Relaxed surfaces of Gd3BiO6 (P-3m1)

Miller indices refer to the conventional cell with roughly a = 3.8 Å, c = 23.8 Å. A slab's termination, or an adsorbate's site, needn't be the most stable one. Unless it was free, the lattice is the bulk crystal's, which may come from another functional.

A (0001) slab (8 Bi, 24 Gd and 48 O atoms), relaxed in r2SCAN:
80
Lattice="7.503 0 0 3.7515 6.4978 0 0 0 37.5748" pbc="T T F"
O 6.221 0.646 7.236
O 3.054 4.052 7.236
O 7.586 5.097 7.23
O 1.867 1.098 7.571
Bi 5.84 5.526 8.249
Bi 7.467 1.941 8.256
Bi 3.551 2.323 8.254
Bi 9.37 5.43 8.286
O 7.552 0.555 9.866
O 2.309 2.939 9.867
O 6.995 6.286 9.865
O 5.618 3.255 10.128
Gd 1.867 1.093 11.401
Gd 5.76 1.18 11.418
Gd 3.747 4.176 11.416
Gd 7.349 4.422 11.414
O 9.37 5.425 11.846
O 3.796 2.055 12.087
O 7.573 2.282 12.086
O 5.488 5.439 12.085
O 5.707 1.082 13.741
O 3.69 4.269 13.735
O 7.46 4.424 13.734
O 1.867 1.093 13.823
Gd 9.37 5.422 14.326
Gd 3.78 2.113 14.39
Gd 7.531 2.242 14.389
Gd 5.545 5.422 14.39
O 3.797 0.028 15.837
O 5.622 3.263 15.809
O 9.323 3.302 15.833
O 3.733 6.442 15.839
Gd 1.87 1.093 17.288
Gd 5.617 1.08 17.274
Gd 7.506 4.345 17.286
Gd 3.732 4.353 17.286
O 3.738 2.182 17.884
O 7.499 2.17 17.886
O 5.623 5.427 17.897
O 9.367 5.422 17.926
O 1.871 1.09 19.619
O 5.616 1.096 19.59
O 3.748 4.347 19.63
O 7.489 4.336 19.631
Gd 3.754 2.173 20.23
Gd 7.483 2.164 20.23
Gd 5.621 5.424 20.227
Gd 9.369 5.437 20.242
O 7.484 0.075 21.677
O 5.571 3.216 21.683
O 9.373 3.254 21.706
O 7.548 6.49 21.678
Gd 1.794 1.095 23.126
Gd 3.779 4.275 23.126
Gd 7.531 4.405 23.126
Gd 5.619 1.095 23.189
O 5.618 5.425 23.692
O 3.708 2.093 23.782
O 7.441 2.248 23.78
O 9.459 5.435 23.775
O 1.736 1.078 25.431
O 3.821 4.235 25.429
O 7.547 4.463 25.428
O 5.619 1.092 25.67
Gd 3.597 2.096 26.101
Gd 7.499 2.341 26.1
Gd 9.512 5.337 26.098
Gd 5.619 5.424 26.114
O 9.369 3.262 27.387
O 6.061 3.578 27.649
O 3.8 5.962 27.649
O 3.244 0.232 27.65
Bi 5.619 1.088 29.229
Bi 2.089 0.991 29.267
Bi 7.302 4.195 29.262
Bi 3.715 4.576 29.259
O 5.618 5.42 29.944
O 3.835 1.42 30.286
O 6.805 2.466 30.279
O 9.973 5.871 30.28

A (01-12) slab (16 Bi, 48 Gd and 96 O atoms), relaxed in r2SCAN with the first 72 atoms held:
160
Lattice="7.503 0 0 0 24.644 0 0 0 29.5615" pbc="T T F"
O 1.876 6.251 12.418
O 5.627 6.251 12.418
O 0 18.741 12.372
O 3.752 18.741 12.372
O 1.876 22.676 12.419
O 5.627 22.676 12.419
O 0 1.972 12.465
O 3.752 1.972 12.465
O 0 10.168 12.47
O 3.752 10.168 12.47
O 1.876 14.225 12.484
O 5.627 14.225 12.484
Bi 1.876 11.943 13.107
Bi 5.627 11.943 13.107
Gd 0 24.363 13.08
Gd 3.752 24.363 13.08
Gd 1.876 2.851 13.347
Gd 5.627 2.851 13.347
Bi 0 15.271 13.32
Bi 3.752 15.271 13.32
O 0 12.989 13.944
O 3.752 12.989 13.944
O 1.876 0.598 13.963
O 5.627 0.598 13.963
O 0 4.538 14.009
O 3.752 4.538 14.009
O 1.876 17.046 13.958
O 5.627 17.046 13.958
O 0 20.963 14.01
O 3.752 20.963 14.01
O 1.876 8.473 14.056
O 5.627 8.473 14.056
Gd 0 18.713 14.625
Gd 3.752 18.713 14.625
Gd 1.876 6.225 14.67
Gd 5.627 6.225 14.67
Gd 0 9.358 14.937
Gd 3.752 9.358 14.937
Gd 1.876 21.845 14.891
Gd 5.627 21.845 14.891
O 1.876 19.598 15.506
O 5.627 19.598 15.506
O 1.876 2.828 15.599
O 5.627 2.828 15.599
O 0 7.107 15.552
O 3.752 7.107 15.552
O 1.876 11.025 15.604
O 5.627 11.025 15.604
O 0 15.081 15.617
O 3.752 15.081 15.617
O 0 23.532 15.553
O 3.752 23.532 15.553
Gd 1.876 0.576 16.214
Gd 5.627 0.576 16.214
Bi 0 12.8 16.241
Bi 3.752 12.8 16.241
Gd 0 3.707 16.481
Gd 3.752 3.707 16.481
Bi 1.876 16.127 16.454
Bi 5.627 16.127 16.454
O 0 1.455 17.097
O 3.752 1.455 17.097
O 1.876 5.395 17.143
O 5.627 5.395 17.143
O 1.876 13.846 17.078
O 5.627 13.846 17.078
O 0 17.902 17.092
O 3.752 17.902 17.092
O 1.876 21.82 17.144
O 5.627 21.82 17.144
O 0 9.329 17.19
O 3.752 9.329 17.19
O 0.038 19.32 7.75
O 3.79 19.321 7.75
O 1.849 15.653 8.082
O 5.6 15.653 8.082
Gd 0.022 17.132 8.369
Gd 3.773 17.132 8.369
Gd 1.918 20.166 8.648
Gd 5.67 20.166 8.648
O 1.917 18.042 9.304
O 5.668 18.041 9.304
O 1.871 1.076 9.373
O 5.622 1.076 9.373
O 0.023 13.032 9.497
O 3.777 13.03 9.495
O 3.723 21.971 9.473
O 7.474 21.97 9.472
Bi 0.02 10.992 9.615
Bi 3.771 10.99 9.616
Bi 1.724 14.553 9.874
Bi 5.475 14.552 9.874
Gd 1.871 23.557 10.012
Gd 5.622 23.557 10.012
Gd 3.747 1.967 10.246
Gd 7.498 1.967 10.246
O 0.151 16.157 10.587
O 3.9 16.157 10.587
O 1.892 10.94 10.661
O 5.644 10.938 10.66
O 0.002 7.613 10.881
O 3.754 7.613 10.881
O 1.869 20.139 10.901
O 5.62 20.138 10.901
O 3.745 24.417 10.884
O 7.497 24.417 10.884
O 1.878 3.777 11.018
O 5.629 3.777 11.018
Gd 1.863 17.918 11.495
Gd 5.614 17.918 11.495
Gd 0 5.414 11.565
Gd 3.752 5.414 11.565
Gd 3.746 21.035 11.749
Gd 7.498 21.035 11.749
Gd 1.88 8.515 11.805
Gd 5.631 8.515 11.805
Gd 0.005 7.036 17.813
Gd 3.757 7.036 17.813
Gd 1.872 19.556 17.757
Gd 5.623 19.556 17.757
Gd 0 22.657 17.996
Gd 3.751 22.657 17.996
Gd 1.889 10.153 18.066
Gd 5.64 10.153 18.067
O 1.874 24.293 18.543
O 5.625 24.293 18.543
O 0.006 3.654 18.677
O 3.758 3.653 18.677
O 1.883 7.932 18.66
O 5.634 7.932 18.661
O 3.749 20.457 18.68
O 7.501 20.458 18.68
O 1.859 17.132 18.901
O 5.611 17.131 18.901
O 3.603 11.913 18.974
O 7.352 11.913 18.975
Gd 0.005 1.46 19.316
Gd 3.756 1.459 19.316
Gd 1.881 4.513 19.55
Gd 5.632 4.513 19.55
Bi 2.028 13.518 19.688
Bi 5.779 13.517 19.687
Bi 3.732 17.08 19.946
Bi 7.483 17.079 19.946
O 0.029 6.1 20.089
O 3.78 6.099 20.089
O 3.727 15.041 20.066
O 7.48 15.039 20.065
O 1.881 2.351 20.188
O 5.632 2.351 20.188
O 1.835 10.029 20.257
O 5.587 10.029 20.258
Gd 1.833 7.905 20.913
Gd 5.585 7.905 20.914
Gd 3.73 10.938 21.192
Gd 7.481 10.938 21.192
O 1.903 12.418 21.48
O 5.654 12.417 21.48
O 3.713 8.75 21.812
O 7.465 8.75 21.812

A (01-13) slab (8 Bi, 24 Gd and 48 O atoms), relaxed in r2SCAN with the first 31 atoms held:
80
Lattice="3.7515 0 0 -1.8758 25.6925 0 0 0 28.3117" pbc="T T F"
O 1.876 25.448 11.914
Gd 0 4.651 12.248
O 0 10.318 12.265
O 0 21.537 12.347
Gd 1.876 1.511 12.365
O 1.876 6.407 12.698
Gd 1.876 11.304 13.032
O 1.876 17.068 13.009
O 0 2.491 13.134
Gd 0 8.163 13.149
O 0 13.04 13.49
Bi 0 18.208 13.712
O 0 23.942 13.702
O 1.876 9.145 13.917
Bi 1.876 14.88 13.907
O 1.876 20.048 14.128
O 0 4.904 14.485
Gd 1.876 24.925 14.47
O 0 16.02 14.61
Gd 0 21.784 14.587
O 1.876 0.988 14.92
Gd 1.876 5.884 15.254
O 1.876 11.551 15.271
Gd 0 2.744 15.371
O 1.876 22.769 15.353
O 0 7.64 15.705
Gd 0 12.536 16.038
O 0 18.3 16.015
O 1.876 3.724 16.14
Gd 1.876 9.395 16.155
O 1.876 14.272 16.496
O 0 21.502 7.685
Gd 1.876 22.434 8.431
O 0 2.395 8.532
O 1.876 17.906 8.497
Gd 0 19.379 8.648
O 0 24.416 9.085
Gd 1.876 3.367 9.283
O 1.876 8.97 9.29
Gd 0 0.303 9.427
O 1.876 20.444 9.355
O 0 5.281 9.874
O 0 15.563 9.858
Gd 0 10.012 10.057
O 1.876 1.297 10.196
Gd 1.876 6.949 10.195
Bi 1.876 16.793 10.277
O 1.876 11.712 10.624
O 1.876 22.726 10.675
Bi 0 13.553 10.857
O 0 7.909 10.986
O 0 18.956 11.055
Gd 0 23.678 11.406
O 1.876 3.651 11.502
Gd 1.876 20.507 11.525
O 1.876 14.446 11.752
Bi 1.876 19.413 16.605
O 1.876 25.203 16.668
Bi 0 16.03 16.864
O 0 10.4 16.957
Gd 1.876 0.547 17.382
O 1.876 6.136 17.454
O 0 21.29 17.523
Gd 1.876 23.215 17.589
O 0 2.098 17.791
O 1.876 17.306 17.772
Gd 0 7.114 18.176
Gd 1.876 4.064 18.344
O 0 12.778 18.254
O 0 24.145 18.377
O 1.876 8.767 18.59
Gd 1.876 13.692 18.998
O 1.876 19.826 18.966
O 0 5.026 19.096
Gd 0 10.644 19.134
O 0 15.402 19.356
Bi 0 20.585 19.603
O 1.876 11.651 19.895
Bi 1.876 17.199 19.884
O 0 18.456 20.116

A (01-11) slab (8 Bi, 24 Gd and 48 O atoms), relaxed in r2SCAN with the first 30 atoms held:
80
Lattice="3.7515 0 0 -1.8758 23.993 0 0 0 27.9276" pbc="T T F"
O 1.876 1.878 11.701
Gd 0 8.439 11.898
O 1.876 16.188 11.932
Gd 0 23.558 12.018
O 0 6.127 12.214
O 0 20.066 12.495
Gd 0 2.635 12.691
O 1.876 10.004 12.777
Gd 0 17.754 12.811
O 0 0.321 13.007
O 0 14.024 13.32
Gd 1.876 20.825 13.484
O 1.876 4.221 13.567
Bi 0 11.681 13.641
O 1.876 18.516 13.8
O 0 8.116 14.128
Bi 1.876 14.952 14.287
Gd 0 5.808 14.443
O 0 22.411 14.36
O 1.876 12.608 14.607
O 0 2.318 14.92
Gd 1.876 8.878 15.117
Gd 0 0.005 15.236
O 0 16.628 15.151
O 1.876 6.567 15.433
O 1.876 20.506 15.714
Gd 1.876 3.074 15.91
O 0 10.444 15.996
Gd 1.876 18.194 16.03
O 1.876 0.761 16.226
O -0.026 7.102 7.776
Bi 2.397 14.165 7.809
O -0.014 2.622 8.175
Gd -0.014 4.857 8.25
O -0.148 12.496 8.248
O -0.141 15.76 8.477
O -0.011 21.678 8.569
Gd 1.857 7.898 8.702
Gd 1.866 22.772 8.993
O 1.861 5.465 9.054
O 1.856 19.267 9.313
Gd 1.864 2.273 9.48
O -0.084 9.503 9.569
O 1.867 0.139 9.67
Gd 1.857 17.116 9.652
Bi 2.557 11.33 9.782
O 1.881 14.035 9.828
Gd -0.02 20.091 10.13
O -0.005 3.863 10.563
O -0.027 17.798 10.594
O 1.864 7.597 10.863
Bi 0.029 14.465 11.092
O 1.873 22.084 11.126
O -0.011 12.236 11.294
Gd 1.874 5.325 11.351
O 1.865 14.396 16.634
Gd -0.002 21.308 16.577
O -0.003 4.549 16.802
Bi 1.904 12.167 16.835
O -0.012 19.036 17.064
O 1.848 8.835 17.333
O 1.871 22.769 17.364
Gd 1.856 6.541 17.797
O 0.006 12.598 18.1
Bi 0.681 15.303 18.146
O 1.867 2.501 18.258
Gd -0.018 9.517 18.275
Gd 1.864 0.367 18.448
O 1.792 17.13 18.359
O -0.02 7.365 18.614
Gd -0.01 3.861 18.934
O -0.015 21.167 18.874
Gd -0.019 18.735 19.226
O 1.865 4.955 19.358
O 1.735 10.872 19.451
O 1.727 14.136 19.68
Gd 1.862 21.775 19.678
O 3.738 0.018 19.753
Bi 0.522 12.468 20.119
O 1.85 19.531 20.152

A (10-10) slab (16 Bi, 48 Gd and 96 O atoms), relaxed in r2SCAN with the first 72 atoms held:
160
Lattice="7.503 0 0 -3.7515 23.772 0 0 0 28.3756" pbc="T T F"
O 1.876 0.86 12.022
O 5.627 0.86 12.022
Gd 1.876 4.382 12.022
Gd 5.627 4.382 12.022
O 1.876 6.712 12.022
O 5.627 6.712 12.022
Bi 1.876 10.309 12.022
Bi 5.627 10.309 12.022
O -1.876 12.675 12.022
O 1.876 12.675 12.022
Gd -1.876 16.439 12.022
Gd 1.876 16.439 12.022
O -1.876 18.772 12.022
O 1.876 18.772 12.022
Gd -1.876 22.297 12.022
Gd 1.876 22.297 12.022
Gd 0 1.475 13.105
Gd 3.752 1.475 13.105
O 0 5 13.105
O 3.752 5 13.105
Gd 0 7.333 13.105
Gd 3.752 7.333 13.105
O 0 11.097 13.105
O 3.752 11.097 13.105
Bi 0 13.463 13.105
Bi 3.752 13.463 13.105
O 0 17.06 13.105
O 3.752 17.06 13.105
Gd 0 19.39 13.105
Gd 3.752 19.39 13.105
O 0 22.912 13.105
O 3.752 22.912 13.105
O 1.876 2.928 14.188
O 5.627 2.928 14.188
O 1.876 8.765 14.188
O 5.627 8.765 14.188
O -1.876 15.007 14.188
O 1.876 15.007 14.188
O -1.876 20.844 14.188
O 1.876 20.844 14.188
O 0 0.86 15.271
O 3.752 0.86 15.271
Gd 0 4.382 15.271
Gd 3.752 4.382 15.271
O 0 6.712 15.271
O 3.752 6.712 15.271
Bi 0 10.309 15.271
Bi 3.752 10.309 15.271
O 0 12.675 15.271
O 3.752 12.675 15.271
Gd 0 16.439 15.271
Gd 3.752 16.439 15.271
O 0 18.772 15.271
O 3.752 18.772 15.271
Gd 0 22.297 15.271
Gd 3.752 22.297 15.271
Gd 1.876 1.475 16.354
Gd 5.627 1.475 16.354
O 1.876 5 16.354
O 5.627 5 16.354
Gd 1.876 7.333 16.354
Gd 5.627 7.333 16.354
O 1.876 11.097 16.354
O 5.627 11.097 16.354
Bi -1.876 13.463 16.354
Bi 1.876 13.463 16.354
O -1.876 17.06 16.354
O 1.876 17.06 16.354
Gd -1.876 19.39 16.354
Gd 1.876 19.39 16.354
O -1.876 22.912 16.354
O 1.876 22.912 16.354
Bi 0.001 10.194 8.068
Bi 3.753 10.194 8.068
O -1.876 14.932 8.095
O 1.876 14.932 8.095
O -1.875 20.943 8.34
O 1.877 20.943 8.34
O 0.004 2.208 8.591
O 3.755 2.208 8.591
O 0.002 18.455 8.737
O 3.754 18.455 8.737
O 0.001 6.769 8.842
O 3.753 6.769 8.842
O 0.002 12.042 8.843
O 3.753 12.042 8.843
Gd 0.001 16.256 8.764
Gd 3.752 16.256 8.764
Gd 0 4.397 8.924
Gd 3.752 4.397 8.924
Gd 0.002 21.954 8.905
Gd 3.753 21.954 8.905
O 1.877 9.639 9.019
O 5.628 9.639 9.019
Bi -1.878 13.486 9.624
Bi 1.873 13.486 9.624
Gd -1.873 19.148 9.685
Gd 1.878 19.148 9.685
O -1.874 23.248 9.735
O 1.877 23.248 9.735
O 1.876 4.865 9.809
O 5.628 4.865 9.809
Gd 1.878 1.61 9.856
Gd 5.63 1.61 9.856
Gd 1.878 7.415 9.91
Gd 5.629 7.415 9.91
O -1.874 16.868 9.945
O 1.877 16.868 9.945
O 0.003 14.75 10.641
O 3.755 14.75 10.641
O 0.001 20.978 10.931
O 3.752 20.978 10.931
O -0.001 3.033 11.119
O 3.751 3.033 11.119
O 0 8.792 11.232
O 3.751 8.792 11.232
O 0 14.98 17.144
O 3.752 14.98 17.144
O 0.001 20.739 17.256
O 3.752 20.739 17.256
O -0.001 2.794 17.444
O 3.751 2.794 17.444
O -0.003 9.022 17.735
O 3.748 9.022 17.735
O 1.874 6.904 18.43
O 5.626 6.904 18.43
Gd -1.878 16.357 18.466
Gd 1.874 16.357 18.466
Gd -1.878 22.162 18.52
Gd 1.873 22.162 18.52
O 1.874 0.524 18.641
O 5.626 0.524 18.641
O -1.876 18.907 18.566
O 1.876 18.907 18.566
Gd 1.873 4.624 18.691
Gd 5.625 4.624 18.691
Bi 1.878 10.286 18.751
Bi 5.63 10.286 18.751
O -1.877 14.133 19.357
O 1.875 14.133 19.357
Gd -0.002 1.818 19.47
Gd 3.75 1.818 19.47
O -0.002 11.73 19.533
O 3.75 11.73 19.533
O -0.001 17.003 19.534
O 3.75 17.003 19.534
Gd 0 19.375 19.452
Gd 3.751 19.375 19.452
O -0.002 5.317 19.639
O 3.749 5.317 19.639
Gd -0.001 7.516 19.612
Gd 3.751 7.516 19.612
O -0.004 21.564 19.784
O 3.748 21.564 19.784
O 1.875 2.829 20.035
O 5.626 2.829 20.035
O 1.876 8.84 20.281
O 5.627 8.84 20.281
Bi -0.001 13.578 20.308
Bi 3.75 13.578 20.308

A (11-23) slab (12 Bi, 36 Gd and 72 O atoms), relaxed in r2SCAN with the first 48 atoms held:
120
Lattice="6.4978 0 0 -3.2489 24.4289 0 0 0 26.1385" pbc="T T F"
O 0 1.986 11.006
O 2.166 18.267 11.005
O 1.083 10.367 11.062
Gd -2.166 18.869 11.147
Gd 2.166 3.4 11.341
O -1.083 11.902 11.426
O 4.332 4.001 11.483
O 0 20.283 11.482
Bi 1.083 12.669 11.607
Gd 2.166 21.697 11.817
O 2.166 5.667 11.877
Gd 4.332 6.272 12.02
O 3.249 14.171 11.963
O -2.166 22.296 11.959
Gd -1.083 15.565 12.293
O 0 7.665 12.35
O 1.083 16.17 12.436
O 2.166 23.969 12.355
Gd 1.083 0.139 12.496
Bi 2.166 9.168 12.706
O 3.249 1.553 12.831
O -1.083 17.835 12.83
O 4.332 9.935 12.888
Gd 1.083 18.437 12.973
Gd 5.415 2.968 13.166
O 1.083 3.569 13.308
O 2.166 11.47 13.251
O 3.249 19.851 13.307
Bi 4.332 12.236 13.432
Gd -1.083 21.265 13.642
O 5.415 5.235 13.703
Gd 1.083 5.839 13.846
O 0 13.739 13.788
O 1.083 21.864 13.784
Gd 2.166 15.133 14.118
O 3.249 7.233 14.176
O -1.083 23.537 14.18
O 4.332 15.737 14.261
Gd 1.083 24.136 14.322
Bi -1.083 8.736 14.531
O 0 1.121 14.656
O 1.083 9.503 14.713
O 2.166 17.403 14.655
Gd -2.166 18.005 14.798
Gd 2.166 2.536 14.991
O 4.332 3.137 15.134
O -1.083 11.037 15.076
O 0 19.419 15.133
O -0.564 14.246 7.555
Bi 1.579 14.243 7.627
Gd 2.5 4.341 7.847
O 4.56 4.867 7.803
O 2.34 6.438 8.239
O 0.476 21.166 8.307
O -2.105 23.265 8.277
Gd 2.216 22.543 8.44
O 1.233 16.151 8.544
Gd 4.476 7.084 8.604
O 5.474 0.472 8.732
Gd -1.05 16.238 8.814
O 3.508 14.651 8.883
Gd 1.092 0.893 8.951
Bi 1.705 10.374 8.967
O 1.293 12.53 9.032
O -0.17 8.384 9.064
O 3.14 2.587 9.233
Bi -1.498 13.107 9.217
O -0.892 18.411 9.221
O 3.732 10.559 9.273
Gd 0.993 19.411 9.449
O 1.064 4.324 9.495
Gd 5.386 3.763 9.587
O 3.132 20.867 9.787
Gd -1.078 22.125 9.87
O 5.491 5.945 10.116
Gd 1.125 6.736 10.136
O 1.065 22.872 10.245
O -0.33 14.56 10.335
O 2.154 0.003 10.542
O 3.441 7.893 10.499
Gd 2.297 15.859 10.592
Gd 4.359 0.611 10.68
Bi 5.17 9.624 10.743
O -2.184 16.65 10.677
Bi 1.328 11.78 15.396
O 2.184 4.754 15.461
Gd 4.201 5.545 15.546
Gd 2.139 20.793 15.459
O 3.057 13.511 15.639
O -2.154 21.402 15.597
O 0.33 6.844 15.803
O 2.184 22.961 15.894
Gd -1.125 14.668 16.002
O 1.007 15.46 16.022
Gd -2.171 23.709 16.269
O 3.365 0.537 16.352
O -1.064 17.08 16.643
Gd 1.112 17.641 16.551
Gd 5.505 1.993 16.69
O 0.891 2.993 16.917
Bi 1.497 8.297 16.922
O 2.766 10.846 16.866
O 3.357 18.818 16.905
O 5.203 8.874 17.106
O 0.17 13.02 17.075
Bi 4.793 11.03 17.171
Gd -1.092 20.512 17.187
Gd 1.05 5.166 17.325
O 2.988 6.753 17.256
O 1.023 20.932 17.407
Gd 2.022 14.32 17.535
O 5.264 5.253 17.594
Gd 1.033 23.29 17.699
O 6.021 0.238 17.831
O 4.158 14.967 17.9
O -1.145 22.568 17.861
O 1.938 16.537 18.335
Gd 3.998 17.063 18.292
Bi 4.918 7.161 18.511
O 0.563 7.159 18.584

A (11-29) slab (16 Bi, 48 Gd and 96 O atoms), relaxed in r2SCAN with the first 60 atoms held:
160
Lattice="6.4978 0 0 -3.2489 29.1565 0 0 0 28.4596" pbc="T T F"
Bi 4.332 6.632 12.084
O 2.166 13.133 12.1
O 3.249 22.856 12.102
O 1.083 3.618 12.244
Gd -1.083 10.145 12.278
O 0 0.63 12.423
O 2.166 20.083 12.434
Gd 4.332 13.637 12.457
O 1.083 10.652 12.638
Gd -1.083 17.093 12.611
Gd -2.166 20.584 12.79
O 2.166 27.026 12.763
Gd -1.083 24.04 12.943
O 0 7.891 12.978
O 1.083 17.595 12.967
Gd -2.166 27.533 13.123
O 5.415 4.904 13.157
Bi 2.166 1.889 13.317
O 0 14.822 13.299
O 1.083 24.544 13.301
Bi 1.083 5.546 13.613
O -1.083 12.047 13.629
O 0 21.769 13.631
O 4.332 2.532 13.773
Gd 2.166 9.059 13.807
Gd 1.083 12.551 13.987
O -1.083 18.997 13.963
O 0 28.7 13.952
Gd 2.166 16.007 14.14
O 4.332 9.565 14.167
Gd 1.083 19.498 14.319
O -1.083 25.94 14.292
O 3.249 6.805 14.507
O 4.332 16.509 14.497
Gd 2.166 22.954 14.473
O 2.166 3.817 14.686
Gd 1.083 26.447 14.652
Bi 5.415 0.803 14.846
O 3.249 13.736 14.828
O -2.166 23.458 14.831
Bi 4.332 4.46 15.143
O 2.166 10.961 15.158
O 3.249 20.683 15.161
O 1.083 1.445 15.303
Gd 5.415 7.973 15.337
Gd 4.332 11.465 15.516
O 2.166 17.911 15.492
O 3.249 27.614 15.481
O 1.083 8.479 15.696
Gd -1.083 14.921 15.67
Gd 4.332 18.412 15.848
O 2.166 24.854 15.822
O 0 5.719 16.037
O 1.083 15.423 16.026
Gd -1.083 21.868 16.002
O 5.415 2.731 16.216
Gd -2.166 25.361 16.182
O 0 12.65 16.358
O 1.083 22.372 16.36
Bi -1.083 28.873 16.376
Gd 2.503 13.389 7.856
O 4.539 14.002 8.004
Gd 2.622 20.151 8.224
O 2.029 8.462 8.304
O -1.876 20.864 8.329
Bi 5.69 5.25 8.623
O 3.373 11.421 8.568
Gd 2.654 27.036 8.552
Bi 3.931 9.188 8.722
O -1.844 27.733 8.674
O 5.533 7.332 8.874
O 3.546 18.173 8.93
O 2.258 15.194 8.975
O 1.131 5.514 9.192
Gd -1.093 12.342 9.338
O 2.343 21.998 9.345
O 3.584 25.031 9.274
Gd 4.326 15.842 9.45
O 1.09 12.829 9.45
Gd -1.037 19.192 9.702
O 2.369 28.887 9.658
O 0.455 2.696 9.785
O 1.157 19.646 9.778
Gd -2.123 22.719 9.753
Bi 0.844 8.003 9.962
O -0.022 10.066 10.046
Gd -1.004 26.094 10.039
Gd 1.157 0.447 10.122
O 1.188 26.53 10.093
Bi 2.15 3.928 10.309
O -0.183 16.935 10.39
O 4.977 5.042 10.552
O -1.079 14.216 10.581
Gd 2.137 11.277 10.733
O -0.159 23.821 10.732
O 3.408 9.172 10.805
Gd 1.087 14.774 10.851
O -1.05 21.105 10.923
O 3.088 1.52 11.093
Gd 2.187 18.142 11.086
O 4.333 11.797 11.17
Gd 1.109 21.68 11.182
O -1.005 27.991 11.272
Gd 2.21 25.061 11.429
O 4.309 18.707 11.531
Gd 1.138 28.652 11.497
O 3.239 15.929 11.63
Bi 5.499 3.011 11.695
O 2.444 5.729 11.771
O -2.183 25.642 11.871
O -1.065 9.863 16.588
O 4.054 0.62 16.689
Bi 0.999 3.338 16.764
O 0.01 19.577 16.83
O -1.06 16.798 16.928
Gd 2.111 6.854 16.963
Gd 1.039 10.445 17.031
O 4.254 7.514 17.187
Gd 2.14 13.825 17.278
O -1.085 23.709 17.29
O 3.41 4.829 17.367
Gd 1.062 17.364 17.374
O 4.298 14.4 17.537
Gd 2.162 20.731 17.609
O 3.408 11.684 17.728
Gd 1.112 24.229 17.727
O -0.159 26.334 17.653
O 1.52 1.307 17.908
O -2.17 21.29 17.879
O 3.432 18.57 18.07
Bi 4.347 2.421 18.151
Gd 5.341 5.902 18.337
O 2.061 8.975 18.366
Gd 4.253 9.411 18.42
O 3.272 25.44 18.414
Bi 2.405 27.503 18.497
O 6.042 3.653 18.675
Gd -1.126 12.786 18.707
O 2.092 15.859 18.681
O 0.88 6.619 18.801
Gd 4.286 16.313 18.757
Gd -1.077 19.663 19.01
O 2.159 22.677 19.009
O 0.906 13.508 19.115
Gd -2.156 23.163 19.122
O -0.335 10.475 19.185
O 5.366 0.835 19.267
O -0.297 17.333 19.529
O 0.991 20.311 19.484
O -2.285 28.174 19.586
Bi -0.683 26.317 19.736
Bi 0.806 1.1 19.837
O 5.093 7.773 19.786
Gd 0.595 8.469 19.907
O -0.125 24.085 19.891
O -1.373 14.641 20.131
Gd 0.627 15.354 20.235
O 1.218 27.044 20.155
O -1.29 21.503 20.456
Gd 0.746 22.117 20.604
